Relaxed structures: Fm-3m Na2Se(110) on P2/c ScNbO4(010)

3 cells of Na2Se(110) on 4 of ScNbO4(010), with [1-10] along [100]; the film is strained by +2.0% and −0.1% in the plane and −0.5% along its normal. The learned potential PET-MAD placed the film on the substrate, for up to three pairs of terminations. DFT then relaxed up to 6 Å on each side of the interface, with the rest of the substrate held and the rest of the film rigid, and the same atoms of each slab alone.

The interface (48 Na, 32 Nb, 128 O, 32 Sc and 24 Se atoms), relaxed in r2SCAN+rVV10:
264
Lattice="4.8177 0 0 0.4066 20.3515 0 0 0 53.76" pbc="T T F"
O 3.614 2.811 6.887
O 1.344 4.837 6.886
O 3.716 7.899 6.887
O 1.446 9.924 6.886
O 3.817 12.987 6.887
O 1.547 15.012 6.886
O 3.919 18.075 6.887
O 1.649 20.1 6.886
Sc 4.837 1.281 7.54
Sc 4.939 6.369 7.54
Sc 5.041 11.457 7.54
Sc 5.142 16.545 7.54
Nb 2.477 3.823 7.948
Nb 2.579 8.911 7.948
Nb 2.681 13.999 7.948
Nb 2.782 19.087 7.948
O 3.496 0.254 8.522
O 1.362 2.305 8.527
O 3.597 5.342 8.522
O 1.464 7.393 8.527
O 3.699 10.43 8.522
O 1.565 12.48 8.527
O 3.801 15.518 8.522
O 1.667 17.568 8.527
O 3.542 2.808 9.66
O 1.423 4.832 9.66
O 3.644 7.896 9.66
O 1.524 9.92 9.66
O 3.745 12.984 9.66
O 1.626 15.008 9.66
O 3.847 18.072 9.66
O 1.728 20.096 9.66
Nb 2.436 1.275 10.167
Nb 2.538 6.363 10.167
Nb 2.639 11.451 10.167
Nb 2.741 16.539 10.167
Sc 0.078 3.816 10.855
Sc 0.18 8.904 10.855
Sc 0.281 13.992 10.855
Sc 0.383 19.079 10.855
O 3.683 0.456 11.295
O 1.183 2.088 11.296
O 3.785 5.544 11.295
O 1.284 7.176 11.296
O 3.887 10.632 11.295
O 1.386 12.263 11.296
O 3.988 15.719 11.295
O 1.487 17.351 11.296
O 3.739 3.017 12.548
O 1.231 4.614 12.548
O 3.841 8.105 12.548
O 1.333 9.702 12.548
O 3.942 13.193 12.548
O 1.435 14.79 12.548
O 4.044 18.281 12.548
O 1.536 19.878 12.548
Sc 0.025 1.272 12.943
Sc 0.127 6.36 12.943
Sc 0.229 11.448 12.943
Sc 0.33 16.536 12.943
Nb 2.485 3.816 13.699
Nb 2.587 8.904 13.699
Nb 2.688 13.992 13.699
Nb 2.79 19.08 13.699
O 3.47 0.313 14.146
O 1.399 2.231 14.146
O 3.571 5.401 14.146
O 1.5 7.319 14.146
O 3.673 10.489 14.146
O 1.602 12.407 14.146
O 3.775 15.576 14.146
O 1.704 17.495 14.146
O 3.521 2.857 15.338
O 1.45 4.775 15.338
O 3.622 7.944 15.338
O 1.551 9.863 15.338
O 3.724 13.032 15.338
O 1.653 14.951 15.338
O 3.826 18.12 15.338
O 1.755 20.039 15.338
Nb 2.434 1.272 15.785
Nb 2.536 6.36 15.785
Nb 2.638 11.448 15.785
Nb 2.739 16.536 15.785
Sc 0.076 3.816 16.541
Sc 0.178 8.904 16.541
Sc 0.28 13.992 16.541
Sc 0.381 19.08 16.541
O 3.688 0.473 16.935
O 1.181 2.071 16.935
O 3.79 5.561 16.935
O 1.282 7.158 16.935
O 3.891 10.649 16.935
O 1.384 12.246 16.935
O 3.993 15.737 16.935
O 1.486 17.334 16.935
O 3.739 3.017 18.221
O 1.231 4.614 18.221
O 3.841 8.105 18.221
O 1.333 9.702 18.221
O 3.942 13.193 18.221
O 1.435 14.79 18.221
O 4.044 18.281 18.221
O 1.536 19.878 18.221
Sc 0.025 1.272 18.616
Sc 0.127 6.36 18.616
Sc 0.229 11.448 18.616
Sc 0.33 16.536 18.616
Nb 2.485 3.816 19.372
Nb 2.587 8.904 19.372
Nb 2.688 13.992 19.372
Nb 2.79 19.08 19.372
O 3.47 0.313 19.819
O 1.399 2.231 19.819
O 3.571 5.401 19.819
O 1.5 7.319 19.819
O 3.673 10.489 19.819
O 1.602 12.407 19.819
O 3.775 15.576 19.819
O 1.704 17.495 19.819
O 3.521 2.857 21.01
O 1.45 4.775 21.01
O 3.622 7.944 21.01
O 1.551 9.863 21.01
O 3.724 13.032 21.01
O 1.653 14.951 21.01
O 3.826 18.12 21.01
O 1.755 20.039 21.01
Nb 2.434 1.272 21.457
Nb 2.536 6.36 21.457
Nb 2.638 11.448 21.457
Nb 2.739 16.536 21.457
Sc 0.076 3.816 22.213
Sc 0.178 8.904 22.213
Sc 0.28 13.992 22.213
Sc 0.381 19.08 22.213
O 3.688 0.473 22.608
O 1.181 2.071 22.608
O 3.79 5.561 22.608
O 1.282 7.158 22.608
O 3.891 10.649 22.608
O 1.384 12.246 22.608
O 3.993 15.737 22.608
O 1.486 17.334 22.608
O 3.706 2.962 23.8
O 1.266 4.67 23.799
O 3.895 8.124 23.865
O 1.371 9.723 23.893
O 3.943 13.211 23.939
O 1.433 14.773 23.938
O 4.006 18.261 23.892
O 1.482 19.86 23.863
Sc 4.778 1.223 24.3
Sc 0.193 6.409 24.299
Sc 0.253 11.482 24.303
Sc 5.124 16.502 24.302
Nb 2.485 3.817 24.924
Nb 2.63 8.934 25.012
Nb 2.748 19.051 25.011
Nb 2.689 13.993 25.112
O 3.263 0.35 25.412
O 1.705 7.285 25.413
O 1.172 2.432 25.474
O 3.8 5.202 25.477
O 3.734 10.484 25.51
O 1.639 12.382 25.511
O 3.736 15.605 25.51
O 1.641 17.503 25.509
O 3.426 2.739 26.519
O 1.545 4.894 26.518
O 3.951 7.812 26.576
O 1.419 20.178 26.572
O 1.594 9.768 26.731
O 3.78 18.219 26.73
O 3.778 13.007 26.779
O 1.595 14.982 26.778
Nb 2.201 1.311 27.076
Nb 2.765 6.325 27.076
Nb 2.708 11.367 27.196
Nb 2.664 16.622 27.196
Sc 4.892 3.82 27.268
Sc 0.244 8.769 27.916
Sc 5.096 13.995 27.927
Sc 5.129 19.221 27.914
O 3.198 0.297 28.202
O 1.207 2.421 28.227
O 3.761 5.218 28.229
O 1.762 7.333 28.201
O 1.545 12.287 28.277
O 3.827 15.703 28.275
O 3.756 10.378 28.397
O 1.617 17.613 28.396
Na 2.444 1.747 30.22
Na 2.526 5.905 30.221
Na 2.564 9.19 30.393
Na 2.625 12.356 30.401
Na 2.754 15.65 30.402
Na 2.814 18.82 30.389
Se 4.849 7.708 30.524
Se 0.528 20.298 30.52
Se 0.281 14.002 30.606
Se 2.486 3.828 32.537
Na 0.062 2.069 32.655
Na 4.91 5.587 32.656
Se 2.593 10.709 32.825
Se 2.787 17.3 32.824
Na 4.983 9.086 32.92
Na 5.029 12.308 32.86
Na 0.351 15.701 32.859
Na 0.397 18.924 32.919
Se 0.01 0.437 35.161
Na 2.444 2.125 35.161
Na 2.529 5.533 35.162
Se 0.145 7.221 35.161
Na 2.579 8.909 35.161
Na 2.665 12.316 35.162
Se 0.281 14.005 35.161
Na 2.715 15.693 35.161
Na 2.8 19.1 35.162
Na 0.053 2.141 37.532
Se 2.486 3.829 37.532
Na 4.92 5.517 37.531
Na 0.188 8.925 37.532
Se 2.622 10.613 37.532
Na 5.056 12.301 37.531
Na 0.324 15.708 37.532
Se 2.757 17.397 37.532
Na 5.191 19.085 37.531
Se 0.01 0.437 39.902
Na 2.444 2.125 39.901
Na 2.529 5.533 39.902
Se 0.145 7.221 39.902
Na 2.579 8.909 39.901
Na 2.665 12.316 39.902
Se 0.281 14.005 39.902
Na 2.715 15.693 39.901
Na 2.8 19.1 39.902
Na 0.053 2.141 42.272
Se 2.486 3.829 42.272
Na 4.92 5.517 42.272
Na 0.188 8.925 42.272
Se 2.622 10.613 42.272
Na 5.056 12.301 42.272
Na 0.324 15.708 42.272
Se 2.757 17.397 42.272
Na 5.191 19.085 42.272
Na 2.446 2.132 44.621
Na 2.528 5.526 44.623
Na 2.582 8.916 44.621
Na 2.663 12.309 44.623
Na 2.717 15.7 44.621
Na 2.799 19.093 44.623
Se 0.01 0.438 44.704
Se 0.145 7.222 44.704
Se 0.281 14.006 44.704
Na 0.073 2.294 46.932
Se 2.492 3.828 46.93
Na 4.909 5.362 46.929
Na 0.209 9.078 46.932
Se 2.628 10.612 46.93
Na 5.044 12.146 46.929
Na 0.345 15.861 46.932
Se 2.763 17.396 46.93
Na 5.18 18.93 46.929

The strained slab of Fm-3m Na2Se(110) alone (48 Na and 24 Se atoms), relaxed in r2SCAN+rVV10:
72
Lattice="4.8177 0 0 0.4066 20.3515 0 0 0 30.24" pbc="T T F"
Se 0.02 0.432 6.912
Na 2.436 1.968 6.91
Na 2.546 5.703 6.907
Se 0.146 7.238 6.91
Na 2.563 8.769 6.915
Na 2.69 12.471 6.902
Se 0.29 14.007 6.905
Na 2.706 15.543 6.908
Na 2.825 19.251 6.91
Se 2.487 3.837 9.132
Se 2.622 10.627 9.14
Se 2.761 17.4 9.138
Na 0.054 2.141 9.213
Na 4.922 5.533 9.215
Na 0.187 8.933 9.219
Na 5.059 12.321 9.218
Na 0.326 15.703 9.213
Na 5.198 19.094 9.22
Se 0.01 0.444 11.567
Na 2.444 2.133 11.567
Na 2.53 5.54 11.568
Se 0.146 7.228 11.567
Na 2.58 8.917 11.567
Na 2.665 12.324 11.568
Se 0.281 14.012 11.567
Na 2.715 15.7 11.567
Na 2.801 19.108 11.568
Na 0.053 2.148 13.938
Se 2.487 3.837 13.937
Na 4.921 5.525 13.937
Na 0.189 8.932 13.938
Se 2.622 10.62 13.937
Na 5.056 12.309 13.937
Na 0.324 15.716 13.938
Se 2.758 17.404 13.937
Na 5.192 19.093 13.937
Se 0.01 0.444 16.308
Na 2.444 2.133 16.307
Na 2.53 5.54 16.308
Se 0.146 7.228 16.308
Na 2.58 8.917 16.307
Na 2.665 12.324 16.308
Se 0.281 14.012 16.308
Na 2.715 15.7 16.307
Na 2.801 19.108 16.308
Na 0.053 2.148 18.678
Se 2.487 3.837 18.678
Na 4.921 5.525 18.677
Na 0.189 8.932 18.678
Se 2.622 10.62 18.678
Na 5.056 12.309 18.677
Na 0.324 15.716 18.678
Se 2.758 17.404 18.678
Na 5.192 19.093 18.677
Na 2.447 2.14 21.027
Na 2.528 5.533 21.029
Na 2.582 8.924 21.027
Na 2.664 12.317 21.029
Na 2.718 15.708 21.027
Na 2.799 19.101 21.029
Se 0.01 0.446 21.11
Se 0.146 7.229 21.11
Se 0.281 14.013 21.11
Na 0.074 2.301 23.338
Se 2.493 3.836 23.336
Na 4.909 5.37 23.334
Na 0.209 9.085 23.338
Se 2.628 10.62 23.336
Na 5.045 12.153 23.334
Na 0.345 15.869 23.338
Se 2.764 17.403 23.336
Na 5.18 18.937 23.334
